Relaxed surfaces of MoGe2 (P6222)

Miller indices refer to the conventional cell with roughly a = 4.8 Å, c = 6.8 Å. A slab's termination, or an adsorbate's site, needn't be the most stable one. Unless it was free, the lattice is the bulk crystal's, which may come from another functional.

A (31-41) slab (60 Ge and 30 Mo atoms), relaxed in PBEsol with the first 36 atoms held:
90
Lattice="8.269 0 0 -1.4014 14.2652 0 0 0 26.4646" pbc="T T F"
Ge 1.144 1.177 11.063
Ge 2.289 3.554 11.063
Ge 6.197 1.798 11.252
Mo 5.269 7.176 11.44
Ge 6.414 9.553 11.44
Mo 2.052 7.798 11.629
Mo 3.671 1.287 11.818
Ge 1.125 13.175 11.817
Ge 6.177 13.797 12.006
Ge 6.65 4.909 12.195
Ge -0.474 7.286 12.195
Ge 3.434 5.531 12.384
Mo 2.506 10.908 12.572
Ge 3.651 13.286 12.572
Mo -0.711 11.53 12.761
Ge -0.237 2.642 12.949
Mo 0.908 5.02 12.949
Ge 4.815 3.265 13.138
Ge 3.887 8.642 13.327
Ge 5.032 11.019 13.327
Ge 0.671 9.263 13.515
Mo 1.145 0.376 13.704
Ge 2.289 2.753 13.704
Mo 6.197 0.998 13.893
Ge 5.269 6.375 14.081
Mo 6.414 8.752 14.081
Ge 2.052 6.997 14.27
Ge 3.671 0.486 14.459
Ge 1.124 12.374 14.459
Ge 6.177 12.996 14.647
Mo 6.651 4.108 14.836
Ge -0.474 6.486 14.835
Mo 3.434 4.73 15.024
Ge 2.506 10.107 15.213
Mo 3.651 12.485 15.213
Ge -0.711 10.73 15.402
Ge 2.44 12.521 7.364
Ge -0.392 13.114 7.393
Ge 5.149 12.635 8.076
Ge 0.843 2.079 8.308
Mo 3.933 10.415 8.301
Mo 0.746 10.913 8.426
Ge 6.387 2.562 8.466
Ge 6.541 10.261 8.538
Mo 2.184 4.2 8.699
Ge 5.26 8.054 8.682
Ge 1.929 8.626 8.774
Ge 3.633 2.142 9.09
Mo 1.206 13.963 9.274
Mo 7.605 0.326 9.43
Ge 6.578 5.729 9.453
Ge 3.577 6.226 9.507
Mo -0.488 8.078 9.666
Ge 3.692 14.154 9.84
Ge 2.548 11.788 10.001
Ge -0.736 12.288 10.03
Ge 0.89 5.863 10.144
Mo -0.244 3.428 10.397
Mo 4.845 4.072 10.517
Ge 3.876 9.369 10.611
Mo 5.053 11.798 10.751
Ge 0.711 10.062 10.87
Ge 7.985 1.923 15.641
Ge 0.961 4.259 15.694
Ge 4.821 2.533 15.857
Mo 3.915 7.839 15.927
Ge 5.03 10.211 15.886
Mo 0.688 8.477 16.084
Mo 2.28 1.945 16.269
Ge -0.26 13.83 16.404
Ge 6.138 0.213 16.491
Ge 5.21 5.606 16.792
Ge 6.496 7.962 16.942
Mo 1.051 11.594 17.046
Ge 2.049 6.389 17.111
Ge 2.231 13.894 17.141
Mo 6.058 12.198 17.23
Mo -0.523 5.597 17.273
Ge 6.651 3.281 17.74
Ge 3.436 3.816 17.933
Ge 2.502 9.052 17.905
Ge 3.571 11.606 17.915
Mo 8.082 1.046 18.097
Mo 4.757 1.578 18.257
Ge 0.88 3.554 18.321
Mo 5.02 9.535 18.285
Ge -0.761 10.205 18.281
Ge 2.256 1.278 18.937
Ge -0.353 12.899 19.045
Ge 4.833 13.864 19.093

A (10-15) slab (54 Ge and 27 Mo atoms), relaxed in PBEsol with the first 33 atoms held:
81
Lattice="4.7799 0 0 2.3899 21.7696 0 0 0 26.7689" pbc="T T F"
Ge 2.39 8.733 11.139
Mo 1.195 0.821 11.353
Ge 3.585 15.334 11.353
Mo 4.78 7.421 11.567
Mo 5.975 14.022 11.781
Ge 5.974 21.278 11.781
Ge 2.39 6.11 11.994
Ge 3.585 12.71 12.208
Ge 3.585 19.967 12.208
Ge 4.78 4.797 12.422
Ge 5.974 11.398 12.636
Mo 5.975 18.655 12.636
Mo 2.39 3.486 12.85
Mo 3.585 10.086 13.064
Ge 3.585 17.343 13.064
Ge 4.78 2.174 13.277
Ge 1.195 8.774 13.491
Ge 5.975 16.031 13.491
Ge 2.39 0.862 13.705
Ge 3.585 7.463 13.919
Mo 3.585 14.719 13.919
Mo 2.39 21.32 14.133
Mo 1.195 6.151 14.347
Ge 5.974 13.407 14.347
Ge 4.78 20.008 14.56
Ge 3.585 4.839 14.774
Ge 3.585 12.096 14.774
Ge 2.39 18.695 14.988
Ge 1.195 3.527 15.202
Mo 1.195 10.783 15.202
Mo 4.78 17.384 15.416
Mo 3.585 2.215 15.63
Ge 3.585 9.471 15.63
Ge 4.895 20.406 7.327
Ge 3.599 5.151 7.488
Mo 2.498 19.243 7.98
Ge 4.805 17.84 8.111
Ge 3.566 2.761 8.224
Mo 1.19 4.115 8.167
Ge 3.434 9.928 8.395
Ge 2.516 16.635 8.458
Ge 1.224 1.397 8.65
Mo 1.095 8.796 9.03
Ge 3.595 7.411 9.11
Mo 4.793 15.399 9.201
Mo 3.594 0.12 9.309
Ge 2.312 13.925 9.298
Ge 1.196 6.225 9.466
Ge 3.636 20.673 9.617
Ge 4.78 12.758 9.69
Ge 5.92 19.241 10.079
Mo 3.6 4.79 10.161
Mo 2.306 11.423 10.357
Ge 1.191 3.402 10.518
Mo 3.603 17.976 10.576
Ge 4.687 10.221 10.66
Ge 3.608 2.189 10.842
Ge 6.087 16.656 10.898
Ge 2.432 16.109 15.813
Ge 1.225 0.806 16.105
Ge 1.263 8.066 16.102
Ge 4.703 14.599 16.313
Mo 3.603 6.859 16.392
Ge 5.973 21.405 16.478
Mo 2.319 13.367 16.628
Mo 3.607 19.993 16.829
Ge 1.24 5.574 17.075
Ge 4.825 12.061 17.27
Ge 3.578 4.183 17.48
Ge 5.985 18.571 17.514
Mo 1.194 2.82 17.562
Ge 2.394 10.861 17.612
Mo 4.882 9.48 17.758
Mo 5.902 16.009 17.933
Ge 3.61 17.391 17.872
Ge 3.593 1.689 18.285
Ge 2.492 8.301 18.405
Ge 3.452 14.876 18.581
Ge 1.175 0.302 18.736
Mo 5.981 20.665 18.821
Ge 3.608 19.716 19.52

A (11-20) slab (30 Ge and 15 Mo atoms), relaxed in PBEsol with the first 18 atoms held:
45
Lattice="6.7476 0 0 0 8.279 0 0 0 25.3351" pbc="T T F"
Ge 2.249 0.69 10.875
Mo 4.498 2.07 10.875
Ge 2.249 3.45 10.875
Ge 4.498 4.829 10.875
Mo 2.249 6.209 10.875
Ge 4.498 7.589 10.875
Mo 0 0 12.07
Ge 0 2.76 12.07
Ge 0 5.519 12.07
Ge 4.498 0.69 13.265
Mo 2.249 2.07 13.265
Ge 4.498 3.45 13.264
Ge 2.249 4.829 13.264
Mo 4.498 6.209 13.265
Ge 2.249 7.589 13.265
Ge 0 1.379 14.46
Mo 0 4.139 14.46
Ge 0 6.9 14.46
Ge 0.225 2.71 7.19
Ge 6.523 5.569 7.19
Mo 0 0 7.494
Ge 4.453 0.655 8.259
Ge 2.295 7.624 8.259
Ge 4.54 3.479 8.374
Ge 2.208 4.8 8.374
Mo 2.285 2.05 8.628
Mo 4.463 6.229 8.628
Ge 6.666 1.379 9.636
Ge 0.081 6.9 9.636
Mo 0 4.139 9.705
Ge 2.268 0.696 15.631
Mo 4.515 2.078 15.616
Mo 2.232 6.201 15.616
Ge 4.479 7.583 15.631
Ge 2.201 3.489 15.72
Ge 4.547 4.79 15.72
Mo 0 0 16.77
Ge 6.676 2.598 17.17
Ge 0.072 5.681 17.17
Mo 2.382 2.055 17.818
Mo 4.366 6.224 17.818
Ge 4.553 0.653 18.053
Ge 4.513 3.539 18.141
Ge 2.234 4.74 18.141
Ge 2.194 7.626 18.053
